Relaxed structures: Fdd2 Au2O3(010) on Pnnm FeSe2(001)

4 cells of Au2O3(010) on 3 of FeSe2(001), with [101] along [010]; the film is strained by +2.8% and −1.4% in the plane and −0.5% along its normal. The learned potential PET-MAD placed the film on the substrate, for up to three pairs of terminations. DFT then relaxed up to 6 Å on each side of the interface, with the rest of the substrate held and the rest of the film rigid, and the same atoms of each slab alone.

The strained slab of Fdd2 Au2O3(010) alone (56 Au and 84 O atoms), relaxed in r2SCAN+rVV10:
140
Lattice="0 5.745 0 -14.3111 0 0 0 0 34.56" pbc="T T F"
O -9.448 0.56 6.749
O -2.303 3.431 6.748
O -5.873 1.996 6.75
O -13.039 4.862 6.752
Au -12.233 0.84 7.247
Au -8.635 2.279 7.237
Au -5.067 3.719 7.243
Au -1.49 5.151 7.241
O -0.697 1.195 7.515
O -11.438 2.627 7.528
O -7.846 4.068 7.52
O -4.27 5.505 7.529
Au -5.814 0.747 8.234
Au -2.239 2.182 8.231
Au -12.98 3.614 8.235
Au -9.391 5.054 8.231
O -11.14 0.112 8.868
O -7.562 1.551 8.87
O -3.984 2.986 8.87
O -0.415 4.422 8.87
O -2.125 0.884 9.835
O -12.861 2.317 9.837
O -9.279 3.757 9.835
O -5.701 5.193 9.836
Au -0.318 0.048 10.339
Au -11.05 1.483 10.338
Au -7.471 2.92 10.339
Au -3.893 4.356 10.34
O -9.423 0.57 10.94
O -5.845 2.007 10.942
O -2.266 3.443 10.943
O -13.002 4.879 10.941
Au -6.511 0.249 11.489
Au -2.934 1.685 11.489
Au -13.668 3.121 11.489
Au -10.089 4.558 11.488
O -0.154 1.25 11.936
O -10.888 2.686 11.936
O -7.31 4.122 11.936
O -3.732 5.559 11.936
O -7.302 1.249 13.075
O -3.724 2.685 13.075
O -0.146 4.121 13.075
O -10.88 5.557 13.075
Au -13.651 0.255 13.516
Au -10.074 1.692 13.516
Au -6.496 3.128 13.516
Au -2.918 4.564 13.516
O -2.222 0.573 14.085
O -12.955 2.009 14.085
O -9.378 3.446 14.085
O -5.8 4.882 14.085
Au -7.43 0.055 14.691
Au -3.852 1.491 14.691
Au -0.275 2.927 14.691
Au -11.008 4.364 14.691
O -9.262 0.888 15.172
O -5.685 2.324 15.172
O -2.107 3.76 15.172
O -12.84 5.196 15.172
O -3.9 0.168 16.233
O -0.322 1.604 16.233
O -11.055 3.04 16.233
O -7.477 4.476 16.233
Au -12.799 0.773 16.716
Au -9.222 2.209 16.716
Au -5.644 3.645 16.716
Au -2.066 5.081 16.716
O -7.594 1.288 17.32
O -4.017 2.724 17.32
O -0.439 4.16 17.32
O -11.172 5.597 17.32
Au -4.705 0.97 17.891
Au -1.127 2.407 17.891
Au -11.861 3.843 17.891
Au -8.283 5.279 17.891
O -1.943 0.532 18.333
O -12.677 1.968 18.333
O -9.099 3.404 18.333
O -5.521 4.841 18.333
O -9.091 0.53 19.471
O -5.513 1.967 19.471
O -1.935 3.403 19.471
O -12.669 4.839 19.471
Au -11.862 0.974 19.913
Au -8.285 2.41 19.913
Au -4.707 3.846 19.913
Au -1.129 5.282 19.913
O -0.433 1.291 20.482
O -11.167 2.728 20.482
O -7.589 4.164 20.482
O -4.011 5.6 20.482
Au -5.641 0.773 21.088
Au -2.063 2.209 21.088
Au -12.797 3.645 21.088
Au -9.219 5.082 21.088
O -11.051 0.17 21.569
O -7.474 1.606 21.569
O -3.896 3.042 21.569
O -0.318 4.478 21.569
O -2.111 0.886 22.63
O -12.844 2.322 22.63
O -9.266 3.758 22.63
O -5.688 5.195 22.63
Au -0.289 0.048 23.121
Au -11.023 1.484 23.121
Au -7.445 2.92 23.121
Au -3.867 4.356 23.121
O -9.405 0.552 23.715
O -5.828 1.989 23.715
O -2.25 3.425 23.715
O -12.983 4.861 23.715
Au -6.53 0.237 24.276
Au -2.953 1.673 24.276
Au -13.686 3.109 24.276
Au -10.108 4.545 24.276
O -0.193 1.245 24.734
O -10.926 2.682 24.734
O -7.348 4.118 24.734
O -3.771 5.554 24.734
O -7.435 1.216 25.79
O -3.858 2.652 25.79
O -0.28 4.088 25.79
O -11.013 5.525 25.79
Au -13.823 0.178 26.382
Au -10.245 1.614 26.382
Au -6.667 3.05 26.382
Au -3.089 4.486 26.382
O -2.467 0.48 27.082
O -13.201 1.916 27.082
O -9.623 3.352 27.082
O -6.045 4.788 27.082
Au -4.188 1.371 27.376
Au -0.611 2.807 27.376
Au -11.344 4.243 27.376
Au -7.766 5.679 27.376
O -9.5 0.641 27.905
O -5.923 2.078 27.905
O -2.345 3.514 27.905
O -13.078 4.95 27.905
